Relaxed point defects in ZnBaO2 (P3121)

Each is one defect in a periodic cell, named by the atoms that it adds and removes. Nearby atoms may have rearranged, and its site needn't be the most stable one. Unless it was free, the lattice is the bulk crystal's, which may come from another functional.

O in place of one Ba atom (Ba17O37Zn18, charge -4), relaxed in r2SCAN:
72
Lattice="8.8196 5.092 0 0 10.184 0 0 0 13.4591" pbc="T T T"
Zn 7.63 13.104 0.103
O 3.784 9.746 0.664
O 0.571 4.322 0.823
O 6.77 4.486 0.864
O 1.413 1.431 1.238
Ba 2.189 6.453 1.227
Ba 7.656 7.042 1.154
Ba 4.771 12.223 1.197
O 4.849 6.905 1.351
O 7.366 11.686 1.51
Zn 2.371 10.185 2.101
Zn 5.4 5.253 2.237
Zn 8.299 10.218 2.329
O 3.861 4.225 2.439
O 1.829 8.51 2.846
O 7.411 8.718 3.214
O 3.627 11.186 3.268
Ba 8.003 13.652 3.315
Ba 4.719 8.72 3.382
Ba 1.852 3.092 3.467
O 0.885 5.714 3.599
O 6.736 5.745 3.593
Zn 1.751 7.284 4.458
Zn 7.446 7.216 4.617
Zn 4.62 11.841 4.774
O 6.265 12.861 5.033
O 3.44 7.267 5.343
O 0.316 2.392 5.502
Ba 4.935 5.089 5.601
O 5.247 10.18 5.607
Ba 7.893 10.176 5.61
O 0.316 7.794 5.708
O 3.44 2.906 5.865
O 6.264 7.501 6.18
Zn 4.616 8.515 6.435
Zn 7.448 13.147 6.595
Zn 1.753 2.901 6.752
O 6.728 4.432 7.616
O 0.89 4.471 7.613
Ba 1.846 7.092 7.745
Ba 4.714 11.642 7.824
Ba 8.008 6.713 7.89
O 3.629 9.176 7.943
O 7.409 11.642 7.994
O 1.835 1.674 8.364
O 3.863 5.957 8.764
Zn 8.3 10.145 8.88
Zn 5.4 4.93 8.975
Zn 2.372 10.181 9.11
O 7.367 8.674 9.691
O 4.847 3.28 9.861
Ba 2.186 3.736 9.983
Ba 4.772 8.148 10.012
O 1.411 8.751 9.969
Ba 7.657 13.309 10.059
O 6.776 5.691 10.346
O 0.571 5.86 10.387
O 3.789 10.614 10.55
Zn 7.632 7.263 11.102
Zn 1.641 7.204 11.278
Zn 4.594 12.161 11.315
O 0.545 2.312 11.864
O 3.374 7.102 12.119
O 6.323 12.368 12.201
Ba 5.115 5.094 12.339
Ba 1.86 10.183 12.333
Ba 7.786 10.181 12.333
O 3.374 3.077 12.549
O 6.325 7.991 12.466
O 0.547 7.869 12.81
Zn 1.642 2.982 13.393
Zn 4.599 8.204 13.354

O in place of one Ba atom (Ba17O37Zn18, charge -1, atomic moments summing to 0.9 μB), loosely relaxed in r2SCAN:
72
Lattice="8.8196 5.092 0 0 10.184 0 0 0 13.4591" pbc="T T T"
Zn 7.614 13.148 0.044
O 3.723 9.512 0.826
O 0.711 4.332 0.86
O 6.729 4.448 0.865
Ba 1.921 6.676 1.061
Ba 7.777 6.891 1.12
Ba 4.857 11.913 1.084
O 1.616 1.465 1.4
O 4.558 6.544 1.364
O 7.491 11.688 1.421
Zn 2.256 10.034 2.116
Zn 5.413 5.075 2.259
Zn 8.294 10.169 2.289
O 1.667 8.479 2.947
O 4.588 3.526 3.048
O 7.357 8.692 3.063
Ba 1.894 3.261 3.442
Ba 4.743 8.381 3.377
Ba 7.879 13.538 3.395
O 3.614 10.937 3.459
O 0.856 5.697 3.592
O 6.734 5.747 3.615
Zn 1.721 7.228 4.498
Zn 7.555 7.254 4.474
Zn 4.682 12.556 4.612
O 4.146 10.607 4.781
O 0.375 2.478 5.385
O 3.41 7.172 5.366
O 6.408 12.439 5.357
Ba 7.951 10.154 5.633
Ba 5.074 5.223 5.699
O 0.362 7.671 5.842
O 3.443 3.21 5.872
O 6.3 7.964 5.873
Zn 1.75 2.911 6.723
Zn 4.582 8.142 6.685
Zn 7.589 13.133 6.795
O 0.864 4.449 7.644
O 6.789 4.44 7.645
Ba 1.948 6.887 7.817
Ba 7.883 6.851 7.824
O 3.849 9.441 7.812
Ba 4.728 11.864 7.78
O 4.572 6.548 8.106
O 1.692 1.618 8.232
O 7.388 11.649 8.155
Zn 2.389 10.165 8.913
Zn 5.405 5.079 8.991
Zn 8.326 10.172 8.958
O 4.609 3.535 9.824
O 7.515 8.649 9.832
O 1.552 8.693 9.839
Ba 1.943 3.403 10.107
Ba 4.866 8.405 10.064
Ba 7.751 13.446 10.111
O 6.711 5.703 10.396
O 0.744 5.768 10.4
O 3.728 10.802 10.405
Zn 1.701 7.212 11.205
Zn 7.598 7.191 11.206
Zn 4.641 12.264 11.21
O 0.49 2.144 12.066
O 3.419 7.189 12.053
O 6.33 12.333 12.142
Ba 5.012 5.069 12.344
Ba 1.991 10.168 12.265
Ba 7.865 10.163 12.332
O 3.424 2.95 12.623
O 0.493 7.989 12.632
O 6.351 7.993 12.608
Zn 4.621 8.037 13.446
Zn 1.702 2.942 13.457

O in place of one Ba atom (Ba17O37Zn18, charge -3, atomic moments summing to 0.9 μB), relaxed in r2SCAN:
72
Lattice="8.8196 5.092 0 0 10.184 0 0 0 13.4591" pbc="T T T"
Zn 7.637 13.101 0.12
O 3.792 9.711 0.701
O 0.587 4.329 0.826
O 6.781 4.482 0.882
Ba 7.68 7.024 1.12
O 1.445 1.437 1.249
Ba 2.17 6.469 1.207
Ba 4.768 12.202 1.199
O 4.849 6.868 1.336
O 7.364 11.691 1.528
Zn 2.362 10.174 2.114
Zn 5.412 5.235 2.245
Zn 8.302 10.219 2.323
O 3.913 4.171 2.533
O 1.8 8.507 2.852
O 7.417 8.706 3.186
Ba 4.74 8.676 3.333
O 3.627 11.141 3.312
Ba 7.983 13.629 3.34
Ba 1.832 3.101 3.449
O 0.889 5.709 3.605
O 6.716 5.726 3.642
Zn 1.743 7.287 4.458
Zn 7.459 7.227 4.576
Zn 4.568 11.834 4.791
O 6.225 12.746 5.113
O 3.434 7.29 5.345
O 0.299 2.399 5.504
Ba 4.889 5.094 5.615
O 5.219 10.185 5.604
Ba 7.914 10.178 5.606
O 0.294 7.776 5.706
O 3.424 2.889 5.852
O 6.245 7.64 6.111
Zn 4.568 8.533 6.418
Zn 7.462 13.136 6.64
Zn 1.742 2.896 6.753
O 6.717 4.449 7.575
O 0.89 4.471 7.608
Ba 1.834 7.083 7.76
Ba 7.987 6.727 7.872
O 3.629 9.229 7.9
Ba 4.734 11.694 7.871
O 7.415 11.651 8.021
O 1.808 1.678 8.357
O 3.929 6.016 8.634
Zn 8.303 10.146 8.89
Zn 5.414 4.946 8.972
Zn 2.362 10.192 9.1
O 7.369 8.668 9.68
O 4.842 3.313 9.872
Ba 2.171 3.715 10.008
Ba 4.77 8.159 10.006
O 1.44 8.744 9.957
Ba 7.674 13.335 10.09
O 6.781 5.693 10.334
O 0.588 5.854 10.384
O 3.796 10.642 10.512
Zn 7.639 7.26 11.089
Zn 1.648 7.199 11.28
Zn 4.607 12.174 11.318
O 0.543 2.296 11.879
O 3.384 7.105 12.109
O 6.326 12.369 12.214
Ba 5.124 5.092 12.337
Ba 1.885 10.184 12.335
Ba 7.792 10.179 12.338
O 6.331 7.99 12.453
O 3.382 3.07 12.555
O 0.542 7.881 12.793
Zn 4.615 8.189 13.347
Zn 1.648 2.987 13.392

O in place of one Zn atom (Ba18O37Zn17, charge +2), loosely relaxed in r2SCAN:
72
Lattice="8.8196 5.092 0 0 10.184 0 0 0 13.4591" pbc="T T T"
Zn 7.602 13.184 0.001
O 4.075 9.559 0.652
O 0.834 4.348 0.922
O 6.67 4.415 0.888
Ba 1.917 6.84 1.101
Ba 7.744 6.832 1.109
Ba 4.869 11.923 1.232
O 4.54 6.578 1.336
O 7.536 11.692 1.373
O 1.435 0.916 1.706
Zn 5.337 5.11 2.245
Zn 8.276 10.185 2.243
O 2.253 10.099 2.267
O 1.501 9.05 2.869
O 7.522 8.671 3.093
O 4.536 3.647 3.168
Ba 4.853 8.504 3.239
Ba 1.915 3.297 3.346
Ba 7.728 13.529 3.364
O 0.847 5.799 3.568
O 6.693 5.765 3.596
O 4.017 10.89 3.781
Zn 7.594 7.203 4.478
Zn 4.677 12.432 4.594
Zn 1.707 7.025 4.662
O 3.424 7.404 5.248
O 0.507 2.188 5.308
O 6.404 12.38 5.382
Ba 2.101 10.217 5.542
Ba 4.971 5.201 5.611
Ba 7.845 10.154 5.624
O 0.494 8.042 5.805
O 3.431 3.022 5.915
O 6.365 7.984 5.869
Zn 1.694 2.993 6.716
Zn 4.658 8.115 6.717
Zn 7.634 13.184 6.741
O 6.678 4.421 7.581
O 0.811 4.457 7.578
O 3.755 9.541 7.589
Ba 7.809 6.819 7.838
Ba 1.922 6.881 7.923
Ba 4.883 11.965 7.885
O 1.636 1.492 8.07
O 4.541 6.594 8.074
O 7.554 11.72 8.115
Zn 5.359 5.09 8.964
Zn 2.449 10.189 8.973
Zn 8.317 10.195 8.977
O 7.544 8.67 9.834
O 4.548 3.595 9.868
O 1.655 8.684 9.868
Ba 1.927 3.317 10.005
Ba 4.87 8.4 10.069
Ba 7.817 13.557 10.109
O 6.707 5.765 10.319
O 0.804 5.725 10.385
O 3.763 10.833 10.355
Zn 1.7 7.192 11.23
Zn 7.642 7.191 11.193
Zn 4.657 12.266 11.232
O 3.432 7.162 12.045
O 0.52 2.128 12.112
O 6.373 12.39 12.067
Ba 4.998 5.02 12.314
Ba 7.809 10.213 12.323
Ba 2.113 10.153 12.406
O 0.507 8.008 12.627
O 6.414 7.952 12.559
O 3.433 2.816 12.692
Zn 1.702 3.184 13.238
Zn 4.686 7.969 13.362

O in place of one Zn atom (Ba18O37Zn17, charge -2), loosely relaxed in r2SCAN:
72
Lattice="8.8196 5.092 0 0 10.184 0 0 0 13.4591" pbc="T T T"
Zn 4.71 7.713 0.017
Zn 7.538 13.133 0.043
O 4.193 9.477 0.629
O 0.638 4.499 0.813
O 6.714 4.448 0.937
Ba 1.808 6.84 1.156
Ba 7.96 6.777 1.198
O 1.771 1.695 1.327
Ba 4.609 11.964 1.332
O 7.39 11.703 1.436
O 4.386 6.501 1.5
Zn 5.413 5.097 2.303
Zn 8.193 10.165 2.271
O 7.355 8.644 3.062
O 1.694 8.491 3.17
O 4.499 3.701 3.259
Ba 4.646 8.455 3.349
Ba 1.895 3.313 3.387
Ba 7.865 13.49 3.369
O 0.683 5.643 3.713
O 6.772 5.701 3.668
O 3.986 10.84 3.787
Zn 1.687 7.097 4.525
Zn 7.517 7.265 4.49
Zn 4.667 12.37 4.607
O 0.441 2.183 5.326
O 3.385 7.141 5.444
Ba 2.005 10.177 5.383
O 6.41 12.47 5.389
Ba 5.006 5.119 5.63
Ba 7.78 10.209 5.656
O 6.29 8.025 5.885
O 3.393 2.997 5.973
O 0.509 7.979 5.958
Zn 1.642 2.95 6.758
Zn 4.585 8.082 6.771
Zn 7.606 13.202 6.784
O 3.653 9.576 7.514
O 0.706 4.416 7.627
O 6.708 4.487 7.614
Ba 1.911 6.807 7.882
Ba 7.726 6.918 7.893
Ba 4.812 11.962 7.9
O 7.443 11.692 8.144
O 1.495 1.529 8.167
O 4.558 6.68 8.22
Zn 2.349 10.187 8.928
Zn 5.367 5.118 8.988
Zn 8.242 10.189 9.05
O 4.538 3.619 9.824
O 1.713 8.624 9.866
O 7.344 8.716 9.904
Ba 1.923 3.376 10.131
Ba 7.861 13.537 10.083
Ba 4.72 8.491 10.247
O 3.681 10.953 10.247
O 6.77 5.714 10.306
O 0.676 5.764 10.458
Zn 7.624 7.163 11.211
Zn 1.642 7.192 11.318
Zn 4.63 12.251 11.285
O 0.533 2.174 12.017
O 6.397 12.529 11.982
O 3.391 7.087 12.117
Ba 5.096 4.974 12.31
Ba 7.58 10.134 12.429
O 3.394 3.031 12.544
Ba 2.072 10.26 12.501
O 6.444 7.678 12.705
O 0.477 8.119 12.677
O 4.71 10.155 12.831
Zn 1.688 3.107 13.444

O in place of one Zn atom (Ba18O37Zn17, charge -4), loosely relaxed in r2SCAN:
72
Lattice="8.8196 5.092 0 0 10.184 0 0 0 13.4591" pbc="T T T"
Zn 1.72 3.073 0.048
O 0.743 4.545 0.831
O 6.822 4.439 0.957
O 3.557 9.114 1.092
Ba 7.962 6.762 1.227
Ba 1.899 7.027 1.192
O 4.32 6.252 1.415
Ba 4.527 11.535 1.378
O 7.346 11.653 1.362
O 1.773 1.719 1.455
Zn 8.238 10.174 2.225
Zn 5.387 4.97 2.254
O 7.329 8.673 3.024
O 4.611 3.495 3.211
Ba 1.968 3.473 3.347
Ba 4.616 8.234 3.274
O 1.499 8.535 3.341
Ba 7.763 13.431 3.338
O 6.73 5.697 3.661
O 0.592 5.686 3.763
O 4.194 10.632 4.001
Zn 7.535 7.272 4.432
Zn 1.6 7.106 4.635
Zn 4.68 12.31 4.649
O 0.477 2.217 5.215
O 3.371 7.048 5.441
Ba 2.014 10.174 5.36
O 6.411 12.542 5.469
Ba 5.096 5.09 5.646
Ba 7.667 10.217 5.637
O 3.375 3.053 5.922
O 6.315 7.977 5.856
O 0.58 7.935 6.17
Zn 1.611 2.972 6.694
Zn 4.576 8.132 6.674
Zn 7.644 13.173 6.872
O 3.719 9.632 7.489
O 0.638 4.412 7.562
O 6.756 4.502 7.658
Ba 2.033 6.696 7.943
Ba 7.703 6.965 7.901
O 1.447 1.503 8.036
Ba 4.752 12.108 7.971
O 4.693 6.772 8.136
O 7.34 11.663 8.218
Zn 2.316 10.191 8.845
Zn 5.378 5.213 9.025
Zn 8.283 10.211 9.051
O 4.302 3.85 9.695
O 1.722 8.625 9.783
O 7.442 8.71 9.935
Ba 4.764 8.672 10.138
O 3.519 11.122 10.148
Ba 7.908 13.612 10.059
Ba 1.903 3.234 10.183
O 6.771 5.755 10.344
O 0.783 5.755 10.4
Zn 1.705 7.202 11.276
Zn 7.596 7.187 11.295
Zn 4.68 11.965 11.509
O 6.434 12.689 11.876
O 3.473 7.266 11.988
O 0.511 2.11 12.13
Ba 4.974 5.07 12.398
O 4.993 10.198 12.378
Ba 7.666 10.188 12.384
Ba 2.161 10.202 12.514
O 3.425 2.921 12.613
O 0.482 8.093 12.611
O 6.455 7.683 12.806
Zn 4.724 8.319 13.305
Zn 7.518 13.13 13.451

O in place of one Zn atom (Ba18O37Zn17, charge +1, atomic moments summing to 0.9 μB), loosely relaxed in r2SCAN:
72
Lattice="8.8196 5.092 0 0 10.184 0 0 0 13.4591" pbc="T T T"
Zn 7.599 13.185 0
O 4.083 9.584 0.626
O 0.826 4.336 0.921
O 6.673 4.419 0.89
Ba 1.916 6.829 1.089
Ba 7.72 6.849 1.115
Ba 4.881 11.9 1.245
O 4.534 6.577 1.327
O 7.538 11.693 1.372
O 1.389 0.913 1.704
Zn 5.324 5.106 2.244
O 2.213 10.099 2.25
Zn 8.28 10.188 2.246
O 1.471 9.05 2.856
O 7.512 8.684 3.097
O 4.522 3.642 3.161
Ba 4.852 8.517 3.234
Ba 1.912 3.298 3.368
Ba 7.71 13.534 3.364
O 0.851 5.8 3.568
O 6.684 5.772 3.597
O 4.024 10.851 3.815
Zn 7.585 7.212 4.48
Zn 4.691 12.414 4.595
Zn 1.704 7.022 4.672
O 3.435 7.377 5.248
O 0.502 2.193 5.311
O 6.425 12.41 5.382
Ba 4.989 5.177 5.623
Ba 2.111 10.224 5.552
Ba 7.838 10.17 5.625
O 0.524 8.056 5.823
O 3.435 3.036 5.916
O 6.369 8 5.877
Zn 1.699 3.009 6.715
Zn 4.656 8.114 6.714
Zn 7.643 13.195 6.743
O 6.705 4.442 7.598
O 0.812 4.474 7.573
O 3.759 9.542 7.591
Ba 7.812 6.837 7.839
Ba 1.918 6.883 7.921
Ba 4.881 11.971 7.869
O 1.636 1.502 8.075
O 4.54 6.594 8.08
O 7.543 11.72 8.117
Zn 5.368 5.094 8.967
Zn 2.442 10.188 8.973
Zn 8.315 10.192 8.976
O 7.521 8.666 9.822
O 4.549 3.591 9.861
O 1.647 8.677 9.862
Ba 1.929 3.314 10.007
Ba 4.867 8.396 10.075
Ba 7.82 13.543 10.1
O 6.712 5.748 10.331
O 0.804 5.704 10.394
O 3.764 10.831 10.354
Zn 1.701 7.177 11.225
Zn 7.647 7.186 11.187
Zn 4.658 12.261 11.232
O 3.433 7.155 12.039
O 0.539 2.124 12.094
O 6.375 12.39 12.063
Ba 5.005 5.029 12.311
Ba 7.808 10.204 12.32
Ba 2.119 10.144 12.394
O 6.43 7.934 12.557
O 0.51 8.004 12.629
O 3.443 2.824 12.702
Zn 1.703 3.172 13.242
Zn 4.696 7.983 13.351

O in place of one Zn atom (Ba18O37Zn17, charge -1, atomic moments summing to 0.9 μB), relaxed in r2SCAN:
72
Lattice="8.8196 5.092 0 0 10.184 0 0 0 13.4591" pbc="T T T"
Zn 4.709 7.73 0.019
Zn 7.562 13.14 0.035
O 4.186 9.492 0.628
O 0.653 4.405 0.857
O 6.709 4.431 0.939
Ba 1.815 6.813 1.156
Ba 7.925 6.783 1.219
O 1.803 1.71 1.283
Ba 4.663 11.965 1.309
O 7.428 11.68 1.41
O 4.404 6.523 1.516
Zn 5.412 5.102 2.309
Zn 8.193 10.16 2.287
O 7.34 8.661 3.073
O 4.518 3.69 3.248
O 1.694 8.494 3.161
Ba 1.921 3.334 3.409
Ba 4.629 8.504 3.352
Ba 7.848 13.487 3.382
O 0.7 5.682 3.69
O 6.788 5.705 3.66
O 3.883 10.897 3.749
Zn 1.684 7.112 4.536
Zn 7.51 7.271 4.493
Zn 4.658 12.363 4.607
O 0.438 2.211 5.323
O 3.374 7.16 5.43
Ba 1.99 10.189 5.432
O 6.398 12.441 5.386
Ba 5.008 5.124 5.623
Ba 7.808 10.203 5.674
O 0.498 7.975 5.947
O 6.282 8.027 5.885
O 3.389 3.011 5.968
Zn 1.64 2.966 6.758
Zn 4.583 8.079 6.777
Zn 7.596 13.192 6.781
O 3.657 9.571 7.522
O 0.718 4.419 7.648
O 6.695 4.471 7.618
Ba 1.897 6.821 7.889
Ba 7.722 6.914 7.894
Ba 4.806 11.97 7.904
O 1.495 1.509 8.135
O 7.441 11.683 8.143
O 4.548 6.661 8.21
Zn 2.354 10.184 8.929
Zn 5.369 5.114 8.997
Zn 8.238 10.187 9.055
O 4.534 3.626 9.858
O 1.711 8.636 9.887
O 7.353 8.707 9.91
Ba 1.918 3.36 10.09
Ba 7.854 13.52 10.079
Ba 4.726 8.482 10.235
O 3.677 10.958 10.25
O 6.774 5.71 10.317
O 0.679 5.751 10.466
Zn 7.629 7.164 11.212
Zn 1.649 7.176 11.313
Zn 4.63 12.251 11.281
O 0.541 2.185 12.026
O 6.382 12.528 12.007
O 3.391 7.087 12.13
Ba 5.1 4.991 12.307
Ba 7.576 10.136 12.415
Ba 2.099 10.236 12.438
O 3.384 3.013 12.581
O 6.45 7.663 12.716
O 0.493 8.106 12.679
O 4.709 10.147 12.82
Zn 1.681 3.112 13.394

O in place of one Zn atom (Ba18O37Zn17, charge -3, atomic moments summing to 0.9 μB), relaxed in r2SCAN:
72
Lattice="8.8196 5.092 0 0 10.184 0 0 0 13.4591" pbc="T T T"
Zn 1.706 3.085 0.036
Zn 7.516 13.094 0.034
O 0.733 4.556 0.831
O 6.802 4.441 0.931
O 3.583 9.193 1.033
Ba 7.911 6.8 1.205
Ba 1.937 6.962 1.163
O 4.507 6.456 1.343
O 1.729 1.713 1.42
Ba 4.526 11.643 1.364
O 7.327 11.657 1.413
Zn 5.4 5.038 2.24
Zn 8.234 10.181 2.246
O 7.363 8.669 3.063
O 4.535 3.607 3.185
Ba 4.647 8.313 3.331
O 1.615 8.52 3.262
Ba 7.831 13.479 3.334
Ba 1.905 3.414 3.377
O 6.733 5.708 3.655
O 0.627 5.686 3.751
O 4.161 10.717 3.927
Zn 7.535 7.258 4.469
Zn 1.638 7.113 4.59
Zn 4.687 12.371 4.605
O 0.466 2.18 5.278
O 3.378 7.076 5.443
Ba 2.043 10.184 5.359
O 6.421 12.553 5.411
Ba 5.066 5.096 5.637
Ba 7.689 10.222 5.63
O 3.389 3.028 5.935
O 6.306 7.977 5.888
O 0.556 8.002 6.056
Zn 1.631 2.975 6.719
Zn 4.577 8.082 6.73
Zn 7.637 13.206 6.819
O 3.694 9.581 7.526
O 0.664 4.424 7.566
O 6.738 4.499 7.646
Ba 1.947 6.763 7.902
Ba 7.731 6.938 7.902
Ba 4.78 12.03 7.935
O 1.497 1.531 8.101
O 4.603 6.69 8.178
O 7.402 11.682 8.164
Zn 2.31 10.176 8.88
Zn 5.365 5.148 9.021
Zn 8.279 10.202 9.039
O 4.502 3.675 9.811
O 1.665 8.635 9.821
O 7.387 8.728 9.9
Ba 7.831 13.561 10.085
Ba 1.97 3.297 10.162
Ba 4.741 8.575 10.167
O 3.566 11.048 10.198
O 6.764 5.749 10.339
O 0.766 5.742 10.41
Zn 7.616 7.198 11.237
Zn 1.676 7.197 11.285
Zn 4.645 12.006 11.478
O 3.433 7.215 12.043
O 6.415 12.534 11.951
O 0.518 2.178 12.076
Ba 5.018 5.058 12.378
Ba 7.679 10.156 12.396
O 4.845 10.147 12.498
Ba 2.076 10.215 12.514
O 3.421 2.949 12.613
O 0.464 8.064 12.645
O 6.444 7.722 12.728
Zn 4.718 8.197 13.362

Ba in place of one O atom (Ba19O35Zn18, charge +2), loosely relaxed in r2SCAN:
72
Lattice="8.8196 5.092 0 0 10.184 0 0 0 13.4591" pbc="T T T"
Zn 1.765 2.557 0.41
O 6.448 4.264 0.566
O 3.781 9.648 0.884
O 0.855 4.266 0.982
Ba 0.078 9.818 1.003
Ba 1.988 6.771 1.117
Ba 4.976 12.021 1.15
Ba 7.415 7.523 1.178
O 7.685 11.812 1.349
O 4.65 6.695 1.399
Zn 5.506 5.127 2.154
Zn 2.539 10.653 2.199
Zn 8.38 10.285 2.292
O 1.612 8.877 2.967
O 4.774 3.679 3.192
O 7.355 8.964 3.243
O 7.116 5.754 3.263
Ba 4.714 8.573 3.422
Ba 2.07 3.609 3.546
O 0.803 5.899 3.647
Ba 7.683 13.319 3.618
O 3.783 10.981 3.671
Zn 7.658 7.252 4.387
Zn 1.715 7.38 4.444
Zn 4.662 12.385 4.597
O 0.528 2.345 5.298
O 3.419 7.227 5.29
O 6.349 12.263 5.496
Ba 5.126 5.197 5.589
Ba 1.95 10.298 5.556
Ba 7.897 10.104 5.709
O 6.376 7.829 5.809
O 3.475 3.126 5.909
O 0.473 8.1 5.863
Zn 4.668 8.078 6.671
Zn 1.766 3.03 6.773
Zn 7.635 13.105 6.832
O 3.8 9.584 7.42
O 0.843 4.443 7.642
O 6.726 4.418 7.631
Ba 1.975 6.826 7.81
Ba 7.844 6.834 7.867
Ba 4.87 12.008 7.863
O 1.646 1.497 8.067
O 4.611 6.64 8.086
O 7.536 11.652 8.203
Zn 2.511 10.132 8.826
Zn 5.357 5.104 8.953
Zn 8.405 10.169 9.039
O 1.644 8.695 9.763
O 4.488 3.656 9.872
Ba 5.052 8.448 10.021
O 7.798 8.556 9.963
Ba 1.882 3.218 10.145
Ba 7.817 13.578 10.059
O 3.859 10.849 10.174
O 0.967 5.695 10.39
O 6.633 5.761 10.386
Zn 1.711 7.259 11.165
Zn 4.649 12.317 11.165
Zn 7.629 7.066 11.357
O 6.397 12.023 11.853
O 3.389 7.403 12.076
Ba 2.375 10.165 12.094
Ba 4.764 5.14 12.22
Ba 8.111 10.097 12.271
O 6.271 8.156 12.468
O 0.33 1.717 12.551
O 3.333 2.737 12.605
O 0.457 8.078 12.59
Zn 7.411 12.912 13.179
Zn 4.594 8.164 13.437

Ba in place of one O atom (Ba19O35Zn18, charge +4), loosely relaxed in r2SCAN:
72
Lattice="8.8196 5.092 0 0 10.184 0 0 0 13.4591" pbc="T T T"
O 6.727 4.502 0.735
O 3.445 9.678 0.666
O 0.764 4.251 0.978
Ba 0.348 10.03 0.999
Ba 1.968 6.687 1.1
Ba 7.284 7.498 1.15
Ba 4.889 11.964 1.1
O 7.514 11.701 1.345
O 4.639 6.765 1.44
Zn 5.458 5.138 2.191
Zn 8.308 10.296 2.34
Zn 2.904 9.842 2.455
O 4.661 3.609 3.041
O 1.519 8.72 2.993
O 7.543 8.841 3.295
O 6.905 5.797 3.442
Ba 2.002 3.56 3.509
Ba 7.676 13.382 3.541
O 0.827 5.844 3.624
O 3.904 10.859 3.616
Ba 5.024 8.318 3.674
Zn 7.746 7.158 4.494
Zn 1.714 7.268 4.512
Zn 4.67 12.382 4.51
O 0.613 2.218 5.298
O 3.422 7.206 5.352
O 6.35 12.31 5.424
Ba 2.033 10.226 5.621
Ba 5.093 5.114 5.665
Ba 7.91 10.136 5.718
O 3.45 3.046 5.816
O 0.481 8.08 5.847
O 6.409 7.842 5.884
Zn 1.773 2.996 6.738
Zn 4.692 8.004 6.776
Zn 7.64 13.138 6.79
O 3.849 9.555 7.448
O 0.858 4.416 7.641
O 6.762 4.423 7.646
Ba 1.932 6.85 7.828
Ba 4.901 11.994 7.814
Ba 7.888 6.829 7.905
O 1.701 1.502 8.087
O 4.561 6.564 8.115
O 7.536 11.67 8.15
Zn 2.566 10.139 8.806
Zn 5.424 5.104 8.974
Zn 8.347 10.19 9.01
O 1.681 8.725 9.792
O 4.523 3.67 9.854
O 7.725 8.617 9.95
Ba 1.935 3.409 9.961
Ba 4.976 8.389 10.029
Ba 7.83 13.565 10.047
O 3.973 10.842 10.141
O 0.817 5.789 10.42
O 6.696 5.781 10.416
Zn 4.675 12.34 11.088
Zn 1.69 7.272 11.209
Zn 7.599 7.189 11.33
Ba 2.279 10.28 11.858
O 6.319 12.328 12.026
O 3.37 7.238 12.082
Ba 7.862 10.249 12.239
Ba 4.925 5.104 12.256
O 6.174 8.243 12.489
O 0.3 1.848 12.554
O 3.313 2.774 12.568
O 0.495 8.191 12.715
Zn 1.634 3.113 13.267
Zn 4.466 8.154 13.4
Zn 7.469 13.068 13.356

Ba in place of one O atom (Ba19O35Zn18, charge -2), loosely relaxed in r2SCAN:
72
Lattice="8.8196 5.092 0 0 10.184 0 0 0 13.4591" pbc="T T T"
Zn 1.719 2.859 0.205
O 3.565 9.618 0.449
O 0.741 4.58 0.679
O 6.966 4.607 0.877
Ba 7.531 7.227 0.911
Ba 4.773 11.9 0.875
Ba 2.05 6.734 1.11
O 4.676 6.561 1.223
O 7.409 11.758 1.331
Ba 1.083 9.982 1.436
Zn 8.284 10.242 2.139
Zn 5.481 5.046 2.217
O 4.677 3.427 2.928
O 7.485 8.733 3.003
O 2.12 8.6 3.23
Zn 3.281 10.557 3.248
Ba 1.936 3.51 3.437
Ba 7.711 13.418 3.469
O 0.689 5.878 3.556
Ba 4.99 8.027 3.604
O 6.433 5.782 3.75
Zn 8.297 6.639 3.892
Zn 4.677 12.277 4.449
Zn 1.726 7.184 4.535
O 4.52 10.347 4.812
Ba 7.659 9.976 5.45
O 6.352 12.599 5.402
O 0.351 2.453 5.501
O 3.335 6.924 5.518
O 3.387 2.993 5.774
Ba 5.076 5.026 5.79
Ba 1.835 10.268 5.765
O 0.487 8.08 5.866
O 6.23 7.947 6.036
Zn 1.74 3.124 6.732
Zn 4.52 8.027 6.753
Zn 7.623 13.158 6.778
O 0.803 4.534 7.616
O 3.524 9.378 7.63
Ba 4.799 11.764 7.636
O 6.921 4.531 7.699
Ba 1.869 6.888 7.845
Ba 7.81 6.973 7.756
O 7.384 11.718 8.117
O 1.675 1.637 8.16
O 4.462 6.531 8.201
Zn 2.393 10.237 8.935
Zn 8.257 10.232 8.906
Zn 5.439 5.106 8.979
O 4.581 3.512 9.575
O 7.413 8.741 9.743
O 1.569 8.774 9.879
Ba 4.794 8.373 10.034
Ba 7.784 13.548 10.021
Ba 1.941 3.543 10.09
O 3.896 10.834 10.2
O 0.693 5.892 10.342
O 6.648 5.747 10.437
Zn 4.689 12.379 11.032
Zn 7.547 7.292 11.098
Zn 1.651 7.292 11.265
Ba 2.062 10.438 11.939
O 0.397 2.293 11.993
O 3.399 7.051 11.984
O 6.367 12.502 12.015
Ba 7.86 10.267 12.243
O 3.38 3 12.343
Ba 5.031 5.056 12.366
O 6.217 8.214 12.398
O 0.577 8.156 12.726
Zn 4.516 8.115 13.304
Zn 7.596 13.194 13.449
